Relaxed structures from a DFT study of Re on W's site beside an adatom of H in free-standing monolayer 2H-WSe2

They can include metastable forms and reference structures, such as a clean host or a free molecule. Learned potentials proposed many of the starting structures, and made any amorphous part.

A slab (HReSe72W35, charge +2), relaxed in r2SCAN+rVV10:
109
Lattice="19.7951 0 0 -9.8975 17.143 0 0 0 19" pbc="T T F"
Se 6.6 1.907 7.745
Se 9.898 1.907 7.746
Se -1.647 4.761 7.749
Se 1.651 4.763 7.745
Se 4.953 4.762 7.746
Se 8.249 4.763 7.747
Se 11.546 4.762 7.747
Se 14.845 4.762 7.748
Se -3.3 7.619 7.747
Se 0.003 7.621 7.746
Se 13.194 7.619 7.749
Se -1.648 10.479 7.748
Se -3.299 13.336 7.748
Se -1.649 16.195 7.748
Se 0.003 1.889 7.776
Se 3.302 1.903 7.751
Se 13.196 1.904 7.755
Se 16.495 1.904 7.761
Se 3.304 7.618 7.751
Se 6.604 7.62 7.756
Se 9.895 7.62 7.756
Se -4.953 10.479 7.752
Se 1.657 10.48 7.756
Se 4.958 10.479 7.772
Se 8.249 10.48 7.781
Se 11.544 10.476 7.764
Se -6.603 13.339 7.763
Se 0.002 13.338 7.751
Se 3.307 13.339 7.773
Se 6.599 13.333 7.815
Se 9.887 13.336 7.805
Se -8.263 16.199 7.782
Se -4.95 16.192 7.75
Se 1.653 16.195 7.757
Se 4.952 16.187 7.777
Se 8.256 16.19 7.822
Re 0.013 0.008 9.444
W 3.303 0.001 9.425
W 6.597 0.005 9.415
W 9.896 0.006 9.417
W 13.196 0.006 9.432
W 16.484 0.014 9.447
W -1.646 2.861 9.424
W 1.654 2.863 9.418
W 4.953 2.858 9.414
W 8.248 2.858 9.414
W 11.545 2.86 9.416
W 14.843 2.863 9.421
W -3.299 5.712 9.414
W 0.003 5.715 9.414
W 3.302 5.709 9.414
W 6.6 5.711 9.417
W 9.898 5.712 9.417
W 13.196 5.714 9.415
W -4.95 8.571 9.415
W -1.649 8.571 9.412
W 1.652 8.57 9.416
W 4.952 8.561 9.425
W 8.25 8.566 9.433
W 11.548 8.566 9.423
W -6.599 11.429 9.426
W -3.299 11.431 9.415
W 0 11.431 9.417
W 3.3 11.427 9.433
W -8.237 14.298 9.445
W -4.944 14.291 9.42
W -1.651 14.29 9.414
W 1.643 14.293 9.425
W 6.601 11.411 9.461
W 9.905 11.415 9.451
W 4.937 14.297 9.46
W 8.245 14.281 9.495
Se 0.012 1.916 11.08
Se 3.308 1.912 11.086
Se 6.601 1.908 11.082
Se 9.895 1.909 11.084
Se 13.189 1.917 11.09
Se 16.49 1.932 11.099
Se -1.646 4.772 11.085
Se 1.651 4.768 11.084
Se 4.951 4.76 11.083
Se 8.249 4.758 11.083
Se 11.547 4.762 11.084
Se 14.845 4.77 11.084
Se -3.298 7.619 11.079
Se -0.001 7.62 11.081
Se 3.295 7.609 11.084
Se 6.598 7.605 11.093
Se 9.903 7.606 11.091
Se 13.202 7.614 11.085
Se 4.929 10.444 11.107
Se -4.941 10.473 11.084
Se -1.65 10.475 11.08
Se 1.641 10.471 11.088
Se 8.258 10.45 11.119
Se 11.567 10.455 11.102
Se -6.573 13.333 11.097
Se -3.293 13.334 11.083
Se -0.01 13.335 11.085
Se 3.263 13.331 11.106
Se 9.98 13.29 11.131
Se -8.242 16.213 11.095
Se -4.939 16.193 11.088
Se -1.652 16.195 11.081
Se 1.638 16.199 11.091
Se 4.932 16.211 11.119
Se 8.262 16.283 11.101
Se 6.452 13.25 11.183
H 7.992 14.058 11.255

A slab (HReSe72W35, charge +2), relaxed in r2SCAN+rVV10:
109
Lattice="19.7951 0 0 -9.8975 17.143 0 0 0 19" pbc="T T F"
Se 0.012 1.899 7.197
Se 3.306 1.908 7.185
Se 6.602 1.908 7.174
Se 9.897 1.908 7.173
Se 13.194 1.907 7.186
Se 16.488 1.913 7.177
Se -1.646 4.757 7.185
Se 1.654 4.765 7.176
Se 4.954 4.763 7.174
Se 8.25 4.762 7.174
Se 11.546 4.762 7.173
Se 14.843 4.764 7.176
Se -3.299 7.616 7.175
Se 0.001 7.618 7.175
Se 3.301 7.616 7.176
Se 6.601 7.616 7.173
Se 9.898 7.617 7.173
Se 13.196 7.618 7.174
Se -4.951 10.477 7.175
Se -1.65 10.475 7.176
Se 1.65 10.475 7.175
Se 4.949 10.469 7.178
Se 8.25 10.471 7.184
Se 11.548 10.471 7.175
Se -6.6 13.338 7.186
Se -3.299 13.334 7.175
Se 0 13.334 7.175
Se 3.3 13.334 7.188
Se 6.589 13.318 7.177
Se 9.902 13.321 7.176
Se -8.246 16.203 7.197
Se -4.944 16.192 7.176
Se -1.65 16.193 7.177
Se 1.645 16.194 7.179
Se 4.932 16.189 7.177
Se 8.254 16.193 7.278
W 6.598 0.006 8.843
W 9.895 0.006 8.844
W 4.958 2.862 8.845
W 8.25 2.859 8.842
W 11.541 2.861 8.845
W 0.007 5.715 8.845
W 3.305 5.711 8.843
W 6.601 5.714 8.841
W 9.899 5.714 8.841
W 13.194 5.714 8.843
W 16.491 5.711 8.845
W -4.95 8.57 8.841
W -1.649 8.568 8.841
W 1.65 8.57 8.842
W 4.953 8.565 8.843
W 8.249 8.563 8.844
W 11.547 8.568 8.842
W -3.301 11.43 8.841
W 0.001 11.429 8.842
W 3.3 11.421 8.846
W 13.193 11.425 8.845
W -4.944 14.29 8.845
W -1.651 14.287 8.842
W 1.644 14.29 8.846
Re 0.065 0.037 8.869
W 16.416 0.043 8.862
W -1.642 2.847 8.853
W 1.655 2.869 8.853
W 14.846 2.869 8.851
W 6.593 11.421 8.851
W 9.908 11.421 8.85
W 8.246 14.193 8.862
W -8.253 14.296 8.853
W 4.956 14.289 8.855
W -6.585 17.141 8.853
W 3.291 17.141 8.852
Se 8.254 16.193 10.347
Se 0.018 1.923 10.519
Se 3.315 1.914 10.515
Se 6.605 1.909 10.512
Se 9.894 1.908 10.512
Se 13.186 1.913 10.513
Se 16.482 1.934 10.533
Se -1.647 4.767 10.51
Se 1.657 4.775 10.517
Se 4.956 4.766 10.512
Se 8.25 4.763 10.508
Se 11.544 4.765 10.511
Se 14.839 4.774 10.516
Se -3.299 7.62 10.509
Se 0 7.622 10.51
Se 3.301 7.617 10.508
Se 6.601 7.614 10.512
Se 9.899 7.614 10.511
Se 13.197 7.619 10.509
Se -4.948 10.475 10.509
Se -1.65 10.475 10.506
Se 1.647 10.473 10.51
Se 4.943 10.462 10.514
Se 8.25 10.461 10.512
Se 11.555 10.463 10.515
Se -6.591 13.332 10.51
Se -3.296 13.331 10.511
Se -0.004 13.332 10.511
Se 3.291 13.328 10.51
Se 6.575 13.303 10.535
Se 9.917 13.305 10.533
Se -8.222 16.196 10.52
Se -4.933 16.189 10.517
Se -1.65 16.192 10.509
Se 1.635 16.192 10.515
Se 4.912 16.184 10.536
H 8.363 16.257 11.827

A slab (HReSe72W35, charge +2), relaxed in r2SCAN+rVV10:
109
Lattice="19.7951 0 0 -9.8975 17.143 0 0 0 19" pbc="T T F"
Se 3.298 1.901 7.796
Se 6.599 1.907 7.773
Se 9.9 1.907 7.764
Se 13.201 1.907 7.773
Se 16.503 1.901 7.795
Se -1.647 4.76 7.782
Se 1.652 4.76 7.782
Se 4.954 4.757 7.773
Se 8.252 4.761 7.764
Se 11.549 4.761 7.764
Se 14.847 4.757 7.773
Se -3.299 7.615 7.767
Se 0.003 7.615 7.77
Se 3.305 7.615 7.767
Se 6.604 7.616 7.764
Se 9.9 7.617 7.764
Se 13.197 7.616 7.764
Se -4.95 10.474 7.768
Se -1.648 10.474 7.764
Se 1.654 10.474 7.764
Se 4.955 10.474 7.767
Se 8.255 10.475 7.773
Se 11.546 10.475 7.773
Se -6.596 13.333 7.783
Se -3.298 13.333 7.771
Se 0.003 13.334 7.764
Se 3.304 13.333 7.77
Se 6.601 13.332 7.782
Se 9.9 13.337 7.796
Se -4.947 16.19 7.783
Se -1.648 16.193 7.768
Se 1.653 16.193 7.767
Se 4.952 16.189 7.782
Se 0.003 1.884 7.859
Se -8.262 16.199 7.859
Se 8.268 16.199 7.859
W 6.606 0.004 9.441
W 9.9 0.004 9.432
W 13.195 0.003 9.441
W 4.956 2.858 9.45
W 8.253 2.859 9.434
W 11.547 2.859 9.434
W 14.845 2.858 9.449
W 0.003 5.718 9.447
W 3.308 5.714 9.441
W 6.605 5.714 9.434
W 9.9 5.713 9.431
W 13.196 5.714 9.434
W 16.492 5.715 9.441
W -1.649 8.57 9.433
W 1.655 8.57 9.433
W 4.956 8.567 9.432
W 8.252 8.567 9.434
W 11.549 8.567 9.434
W 14.845 8.567 9.432
W -3.297 11.425 9.433
W 0.003 11.427 9.43
W 3.303 11.425 9.433
W 6.603 11.421 9.441
W 9.901 11.422 9.45
W 13.198 11.421 9.441
W -4.942 14.282 9.448
W -1.645 14.286 9.433
W 1.651 14.286 9.433
W 4.947 14.282 9.447
Re 0.004 -0.002 9.545
W 3.329 0.002 9.473
W 16.472 0.002 9.473
W 1.669 2.877 9.473
W 18.132 2.877 9.473
W 8.24 14.26 9.473
W 11.56 14.26 9.473
Se 3.324 1.916 11.137
Se 6.615 1.908 11.109
Se 9.901 1.906 11.102
Se 13.186 1.908 11.109
Se 16.476 1.916 11.137
Se 0.003 2.022 11.148
Se -1.658 4.797 11.124
Se 1.663 4.797 11.125
Se 4.962 4.77 11.109
Se 8.255 4.763 11.101
Se 11.546 4.763 11.101
Se 14.838 4.769 11.109
Se -3.301 7.625 11.102
Se 0.003 7.631 11.104
Se 3.307 7.625 11.102
Se 6.604 7.616 11.102
Se 9.9 7.613 11.101
Se 13.197 7.616 11.101
Se -4.942 10.467 11.102
Se -1.646 10.475 11.098
Se 1.651 10.475 11.098
Se 4.948 10.467 11.102
Se 8.248 10.461 11.109
Se 11.552 10.461 11.109
Se -6.569 13.304 11.125
Se -3.285 13.325 11.104
Se 0.003 13.331 11.098
Se 3.29 13.325 11.104
Se 6.575 13.305 11.125
Se 9.9 13.307 11.137
Se -8.14 16.128 11.15
Se 8.148 16.131 11.147
Se -4.909 16.18 11.125
Se -1.638 16.19 11.102
Se 1.644 16.19 11.102
Se 4.915 16.18 11.124
H -9.881 17.138 11.236

A slab (HReSe72W35), relaxed in r2SCAN+rVV10:
109
Lattice="19.7951 0 0 -9.8975 17.143 0 0 0 19" pbc="T T F"
Se -0.012 1.938 7.194
Se 3.304 1.906 7.211
Se 6.608 1.904 7.231
Se 1.648 4.775 7.224
Se 4.954 4.769 7.231
Se 8.255 4.765 7.247
Se -0.003 7.624 7.246
Se 3.302 7.626 7.245
Se -3.295 13.327 7.246
Se -8.225 16.162 7.195
Se -4.936 16.181 7.223
Se -1.641 16.188 7.244
Se 9.908 1.904 7.253
Se 13.208 1.902 7.271
Se 16.493 1.87 7.298
Se 14.849 4.749 7.272
Se -1.659 4.76 7.251
Se 11.553 4.761 7.263
Se -3.303 7.616 7.261
Se 6.604 7.627 7.253
Se 9.9 7.624 7.263
Se 13.196 7.618 7.266
Se -4.952 10.473 7.261
Se -1.649 10.475 7.254
Se 1.655 10.482 7.256
Se 4.954 10.486 7.263
Se 8.251 10.485 7.271
Se 11.538 10.483 7.272
Se -6.604 13.325 7.251
Se 0.009 13.334 7.256
Se 3.314 13.341 7.273
Se 9.867 13.347 7.297
Se 6.617 13.357 7.31
Se 1.662 16.189 7.263
Se 4.98 16.194 7.309
Se 8.252 16.193 7.312
Re 0.063 0.037 8.774
W 6.595 0 8.898
W 9.898 -0.001 8.917
W 13.192 0.004 8.938
W -1.639 2.853 8.914
W 1.64 2.856 8.869
W 4.95 2.857 8.886
W 8.248 2.856 8.908
W 11.55 2.856 8.928
W 14.847 2.85 8.947
W -3.296 5.712 8.927
W 0.002 5.713 8.904
W 3.299 5.71 8.898
W 6.598 5.713 8.908
W 9.898 5.714 8.922
W 13.199 5.713 8.931
W -4.948 8.571 8.928
W -1.649 8.57 8.919
W 1.65 8.569 8.913
W 4.948 8.57 8.918
W 8.249 8.573 8.928
W 11.547 8.572 8.931
W -6.597 11.431 8.927
W -3.299 11.428 8.919
W 0 11.428 8.92
W 3.3 11.43 8.93
W 6.599 11.421 8.938
W 9.892 11.432 8.947
W -8.247 14.294 8.914
W -4.947 14.287 8.903
W -1.649 14.285 8.913
W 1.652 14.285 8.93
W -6.601 17.133 8.869
W 4.945 14.283 8.963
W 8.24 14.324 9.011
W 6.629 17.115 9.011
Se 0.005 1.839 10.515
Se 3.29 1.898 10.534
Se -8.301 16.227 10.514
Se 6.588 1.904 10.562
Se 9.889 1.904 10.582
Se 13.19 1.906 10.607
Se 16.513 1.924 10.616
Se 1.649 4.742 10.557
Se -1.634 4.757 10.579
Se 4.944 4.752 10.562
Se 8.242 4.757 10.577
Se 11.544 4.761 10.592
Se 14.851 4.766 10.599
Se -3.294 7.619 10.591
Se 0.004 7.612 10.577
Se 3.297 7.606 10.574
Se 6.594 7.61 10.582
Se 9.896 7.615 10.592
Se 13.198 7.619 10.595
Se -4.945 10.48 10.591
Se -1.649 10.476 10.584
Se 1.646 10.469 10.585
Se 4.942 10.464 10.595
Se 8.246 10.468 10.607
Se 11.554 10.477 10.599
Se -6.593 13.348 10.579
Se -3.302 13.339 10.576
Se -0.007 13.333 10.585
Se 3.285 13.324 10.609
Se 6.584 13.305 10.622
Se 9.924 13.337 10.617
Se -4.965 16.198 10.558
Se -1.66 16.193 10.573
Se 1.637 16.19 10.594
Se 4.918 16.192 10.622
Se 8.138 16.126 10.866
H 7.066 15.504 11.806

A slab (HReSe72W35, net moment 2 μB), relaxed in r2SCAN+rVV10:
109
Lattice="19.7951 0 0 -9.8975 17.143 0 0 0 19" pbc="T T F"
Se 1.648 4.766 7.25
Se 6.599 7.617 7.248
Se 9.904 7.616 7.249
Se 4.935 10.467 7.245
Se 8.247 10.473 7.237
Se 11.554 10.478 7.248
Se 6.565 13.311 7.222
Se 9.914 13.332 7.222
Se 3.325 1.917 7.265
Se 6.611 1.903 7.267
Se 9.905 1.902 7.267
Se 13.203 1.898 7.272
Se 16.508 1.878 7.301
Se -1.641 4.737 7.272
Se 4.956 4.766 7.261
Se 8.255 4.76 7.257
Se 11.555 4.757 7.261
Se 14.856 4.751 7.269
Se -3.297 7.61 7.265
Se -0.003 7.611 7.267
Se 3.296 7.614 7.256
Se 13.203 7.616 7.256
Se -4.951 10.482 7.261
Se -1.654 10.475 7.263
Se 1.642 10.474 7.259
Se -3.305 13.338 7.272
Se -0.005 13.334 7.268
Se 3.291 13.336 7.265
Se -6.61 13.359 7.266
Se -4.946 16.19 7.257
Se -1.65 16.191 7.271
Se 1.65 16.188 7.273
Se 4.951 16.199 7.295
Se 8.197 16.171 7.251
Se 0.019 1.84 7.35
Se -8.299 16.261 7.352
W 8.227 14.252 8.846
W 3.361 0.037 8.946
W 9.899 -0.001 8.935
W 13.188 0 8.946
W 1.72 2.899 8.939
W 4.967 2.866 8.931
W 8.258 2.86 8.928
W 11.553 2.856 8.932
W 14.842 2.853 8.94
W -3.29 5.705 8.934
W 0.005 5.703 8.934
W 3.295 5.713 8.925
W 6.607 5.72 8.92
W 9.903 5.716 8.92
W 13.202 5.715 8.926
W -4.95 8.572 8.924
W -1.652 8.571 8.928
W 1.65 8.569 8.924
W 4.95 8.57 8.915
W 8.251 8.572 8.908
W 11.55 8.573 8.915
W -6.605 11.439 8.921
W -3.303 11.428 8.929
W -0.005 11.426 8.929
W 3.296 11.424 8.921
W 6.59 11.418 8.902
W 9.894 11.432 8.902
W -4.956 14.297 8.936
W -1.652 14.286 8.935
W 1.645 14.282 8.935
W 4.946 14.281 8.931
W 11.529 14.298 8.931
W -3.302 17.139 8.936
W -1.643 2.854 8.955
W 6.618 17.111 8.988
Re 9.721 17.06 8.998
Se 0.045 1.884 10.57
Se 3.335 1.926 10.613
Se 6.614 1.91 10.596
Se 9.902 1.907 10.597
Se 13.193 1.907 10.608
Se 16.487 1.919 10.613
Se -1.641 4.76 10.611
Se 1.657 4.78 10.615
Se 4.962 4.776 10.589
Se 8.255 4.769 10.588
Se 11.549 4.768 10.59
Se 14.847 4.767 10.597
Se -3.301 7.618 10.592
Se 0.001 7.619 10.589
Se 3.305 7.621 10.585
Se 6.605 7.626 10.579
Se 9.899 7.625 10.579
Se 13.195 7.624 10.587
Se -4.958 10.48 10.588
Se -1.654 10.474 10.594
Se 1.649 10.472 10.589
Se 4.951 10.473 10.58
Se 8.247 10.478 10.567
Se 11.538 10.483 10.576
Se -6.617 13.344 10.593
Se -3.305 13.331 10.595
Se -0.005 13.327 10.598
Se 3.298 13.322 10.593
Se 6.61 13.326 10.564
Se 9.867 13.341 10.566
Se -8.269 16.229 10.569
Se -4.936 16.185 10.622
Se -1.65 16.191 10.599
Se 1.64 16.183 10.605
Se 4.922 16.172 10.615
Se 8.193 16.244 10.824
H 18.163 0.33 11.778

A slab (HReSe72W35), relaxed in r2SCAN+rVV10:
109
Lattice="19.7951 0 0 -9.8975 17.143 0 0 0 19" pbc="T T F"
Se -0.007 1.938 7.194
Se 3.308 1.906 7.214
Se 6.611 1.904 7.234
Se 1.653 4.776 7.225
Se 4.957 4.768 7.233
Se 8.258 4.765 7.248
Se 0.001 7.624 7.246
Se 3.305 7.625 7.245
Se -3.292 13.327 7.247
Se -8.22 16.162 7.195
Se -4.932 16.181 7.225
Se -1.639 16.188 7.246
Se 9.91 1.904 7.253
Se 13.211 1.902 7.268
Se 16.497 1.869 7.296
Se 14.853 4.749 7.27
Se -1.655 4.76 7.251
Se 11.556 4.761 7.261
Se -3.299 7.616 7.26
Se 6.607 7.625 7.253
Se 9.904 7.623 7.261
Se 13.2 7.618 7.264
Se -4.949 10.473 7.26
Se -1.646 10.475 7.254
Se 1.658 10.481 7.255
Se 4.957 10.484 7.26
Se 8.255 10.485 7.268
Se 11.542 10.483 7.271
Se -6.6 13.325 7.251
Se 0.011 13.333 7.255
Se 3.316 13.34 7.27
Se 9.871 13.347 7.296
Se 6.62 13.356 7.306
Se 1.664 16.189 7.261
Se 4.982 16.194 7.306
Se 8.256 16.192 7.31
Re 0.067 0.036 8.772
W 6.599 0 8.9
W 9.901 -0.001 8.917
W 13.195 0.003 8.935
W -1.635 2.852 8.913
W 1.644 2.857 8.871
W 4.953 2.857 8.889
W 8.252 2.856 8.909
W 11.553 2.855 8.926
W 14.851 2.85 8.944
W -3.292 5.712 8.926
W 0.006 5.714 8.904
W 3.302 5.71 8.9
W 6.602 5.713 8.909
W 9.902 5.714 8.921
W 13.203 5.712 8.929
W -4.945 8.571 8.927
W -1.645 8.57 8.919
W 1.653 8.57 8.913
W 4.952 8.57 8.917
W 8.252 8.573 8.926
W 11.551 8.572 8.93
W -6.594 11.431 8.927
W -3.296 11.428 8.919
W 0.004 11.428 8.919
W 3.303 11.429 8.928
W 6.603 11.421 8.935
W 9.896 11.431 8.945
W -8.243 14.295 8.914
W -4.944 14.287 8.905
W -1.646 14.285 8.913
W 1.655 14.284 8.928
W -6.598 17.133 8.871
W 4.948 14.282 8.959
W 8.242 14.324 9.008
W 6.632 17.114 9.008
Se 0.009 1.839 10.515
Se 3.293 1.898 10.536
Se -8.298 16.226 10.515
Se 6.592 1.904 10.564
Se 9.894 1.904 10.582
Se 13.194 1.906 10.604
Se 16.517 1.923 10.614
Se 1.652 4.743 10.559
Se -1.631 4.757 10.578
Se 4.948 4.752 10.564
Se 8.246 4.758 10.577
Se 11.548 4.761 10.59
Se 14.854 4.765 10.597
Se -3.29 7.619 10.589
Se 0.007 7.612 10.577
Se 3.3 7.608 10.574
Se 6.598 7.611 10.581
Se 9.9 7.616 10.59
Se 13.202 7.619 10.593
Se -4.942 10.479 10.59
Se -1.646 10.475 10.584
Se 1.65 10.469 10.584
Se 4.946 10.464 10.592
Se 8.25 10.468 10.604
Se 11.556 10.477 10.597
Se -6.59 13.348 10.579
Se -3.299 13.338 10.577
Se -0.003 13.332 10.584
Se 3.288 13.324 10.606
Se 6.586 13.304 10.619
Se 9.926 13.337 10.615
Se -4.961 16.198 10.56
Se -1.656 16.193 10.574
Se 1.641 16.189 10.592
Se 4.92 16.19 10.619
Se 8.141 16.125 10.863
H 7.069 15.505 11.806

A slab (HReSe72W35, charge +1, net moment 1 μB), relaxed in r2SCAN+rVV10:
109
Lattice="19.7951 0 0 -9.8975 17.143 0 0 0 19" pbc="T T F"
Se 0.002 1.918 7.22
Se 3.306 1.908 7.225
Se 6.606 1.907 7.231
Se 9.905 1.906 7.243
Se 1.651 4.771 7.23
Se 4.955 4.767 7.231
Se 8.255 4.765 7.24
Se -0.003 7.619 7.242
Se 3.302 7.622 7.239
Se 6.604 7.623 7.243
Se 9.901 7.621 7.25
Se -1.652 10.474 7.246
Se 1.652 10.478 7.246
Se -3.3 13.33 7.242
Se 0.003 13.333 7.246
Se -8.235 16.185 7.22
Se -4.939 16.186 7.23
Se -1.645 16.19 7.239
Se 13.203 1.905 7.259
Se 16.493 1.879 7.282
Se -1.654 4.752 7.254
Se 11.552 4.762 7.25
Se 14.847 4.754 7.259
Se -3.302 7.614 7.252
Se 13.196 7.618 7.254
Se -4.954 10.475 7.251
Se 4.952 10.48 7.25
Se 8.252 10.481 7.259
Se 11.541 10.48 7.259
Se -6.609 13.334 7.254
Se 3.307 13.337 7.258
Se 6.608 13.344 7.285
Se 9.875 13.343 7.281
Se 1.655 16.191 7.251
Se 4.964 16.193 7.285
Se 8.258 16.196 7.332
Re 0.064 0.037 8.842
W 6.598 0.003 8.899
W 9.896 0.002 8.909
W 13.189 0.004 8.926
W -1.642 2.841 8.923
W 1.651 2.862 8.89
W 4.954 2.86 8.893
W 8.25 2.858 8.903
W 11.547 2.858 8.917
W 14.847 2.854 8.934
W 0.005 5.711 8.906
W 3.303 5.711 8.899
W 6.601 5.714 8.903
W 9.899 5.715 8.913
W 13.197 5.713 8.92
W 16.496 5.71 8.92
W -4.949 8.57 8.918
W -1.65 8.569 8.912
W 1.65 8.568 8.907
W 4.95 8.569 8.909
W 8.25 8.57 8.917
W 11.547 8.571 8.92
W -6.601 11.43 8.92
W -3.301 11.429 8.912
W -0.001 11.428 8.91
W 3.299 11.427 8.917
W 6.599 11.418 8.926
W 9.897 11.43 8.934
W -4.949 14.291 8.906
W -1.651 14.286 8.907
W 1.649 14.285 8.917
W 4.944 14.282 8.941
W 11.537 14.299 8.923
W -6.592 17.141 8.89
W 8.242 14.286 8.981
W 6.597 17.136 8.982
Se 0.016 1.877 10.545
Se -8.263 16.217 10.545
Se 3.305 1.907 10.554
Se 6.597 1.907 10.565
Se 9.892 1.906 10.576
Se 13.187 1.909 10.594
Se 16.499 1.923 10.612
Se -1.638 4.759 10.579
Se 1.656 4.757 10.566
Se 4.951 4.759 10.565
Se 8.246 4.76 10.572
Se 11.544 4.763 10.583
Se 14.846 4.767 10.591
Se -3.296 7.619 10.582
Se 0.003 7.616 10.574
Se 3.299 7.612 10.57
Se 6.597 7.612 10.576
Se 9.897 7.615 10.583
Se 13.197 7.619 10.585
Se -4.947 10.478 10.583
Se -1.65 10.475 10.576
Se 1.646 10.47 10.576
Se 4.942 10.463 10.583
Se 8.248 10.465 10.593
Se 11.553 10.472 10.591
Se -6.595 13.343 10.579
Se -3.3 13.336 10.574
Se -0.006 13.332 10.576
Se 3.285 13.324 10.593
Se 6.578 13.301 10.606
Se 9.915 13.326 10.612
Se -4.949 16.197 10.567
Se -1.655 16.193 10.57
Se 1.635 16.19 10.583
Se 4.911 16.188 10.606
Se 8.165 16.141 10.769
H 7.165 15.562 11.78

A slab (HReSe72W35, charge +1, net moment 1 μB), relaxed in r2SCAN+rVV10:
109
Lattice="19.7951 0 0 -9.8975 17.143 0 0 0 19" pbc="T T F"
Se 16.497 1.928 7.239
Se 4.931 16.18 7.239
Se 0.002 1.871 7.316
Se 3.294 1.903 7.281
Se 6.594 1.906 7.269
Se 9.892 1.906 7.259
Se 13.192 1.907 7.253
Se -1.642 4.757 7.275
Se 1.647 4.753 7.284
Se 4.946 4.761 7.275
Se 8.244 4.764 7.266
Se 11.543 4.766 7.259
Se 14.844 4.771 7.256
Se -3.297 7.618 7.269
Se 0.003 7.616 7.277
Se 3.301 7.616 7.28
Se 6.598 7.621 7.275
Se 9.894 7.623 7.269
Se 13.195 7.623 7.264
Se -4.951 10.478 7.272
Se -1.647 10.474 7.272
Se 1.654 10.474 7.277
Se 4.956 10.479 7.284
Se 8.247 10.48 7.281
Se 11.546 10.479 7.274
Se -6.602 13.337 7.279
Se -3.3 13.332 7.272
Se 0.002 13.331 7.27
Se 3.307 13.332 7.279
Se 6.615 13.341 7.299
Se 9.889 13.343 7.302
Se -8.269 16.199 7.316
Se -4.95 16.188 7.272
Se -1.653 16.19 7.267
Se 1.644 16.189 7.261
Se 8.269 16.194 7.332
W 3.311 0 8.946
W 6.597 0.001 8.935
W 9.897 0.003 8.928
W 13.196 0.001 8.92
W 16.454 0.021 8.875
W 4.948 2.857 8.942
W 8.248 2.858 8.931
W 11.543 2.859 8.922
W 14.843 2.864 8.916
W 18.142 2.85 8.943
W -0.001 5.712 8.945
W 3.3 5.708 8.945
W 6.598 5.714 8.938
W 9.897 5.715 8.93
W 13.195 5.715 8.926
W 16.493 5.709 8.932
W -1.649 8.569 8.938
W 1.65 8.569 8.944
W 4.951 8.57 8.945
W 8.248 8.571 8.942
W 11.547 8.57 8.935
W 14.845 8.569 8.933
W -6.6 11.43 8.942
W -3.299 11.427 8.937
W 0.002 11.428 8.939
W 3.301 11.429 8.945
W 9.901 11.421 8.948
W -4.948 14.285 8.942
W -1.648 14.286 8.934
W 1.65 14.289 8.934
W 4.958 14.294 8.946
W 1.649 2.851 8.957
W 6.605 11.431 8.956
W -8.24 14.285 8.96
W 8.254 14.292 8.993
Re 9.902 17.128 8.996
Se -0.007 1.904 10.614
Se 3.309 1.904 10.617
Se 6.604 1.905 10.602
Se 9.9 1.907 10.593
Se 13.194 1.908 10.582
Se 16.479 1.893 10.584
Se -1.657 4.76 10.605
Se 1.648 4.764 10.615
Se 4.953 4.761 10.608
Se 8.252 4.76 10.599
Se 11.547 4.76 10.592
Se 14.84 4.759 10.593
Se -3.302 7.615 10.599
Se -0.002 7.62 10.609
Se 3.3 7.617 10.61
Se 6.601 7.615 10.608
Se 9.901 7.614 10.601
Se 13.197 7.614 10.598
Se -4.946 10.472 10.602
Se -1.649 10.475 10.603
Se 1.649 10.477 10.608
Se 4.947 10.473 10.613
Se 8.252 10.467 10.616
Se 11.554 10.466 10.608
Se -6.585 13.327 10.617
Se -3.293 13.332 10.602
Se 0.002 13.336 10.601
Se 3.297 13.341 10.604
Se 6.583 13.329 10.63
Se 9.915 13.31 10.626
Se -8.226 16.195 10.612
Se -4.935 16.187 10.61
Se -1.645 16.193 10.597
Se 1.652 16.198 10.593
Se 4.956 16.206 10.59
Se 8.335 16.159 10.735
H 9.399 15.613 11.761
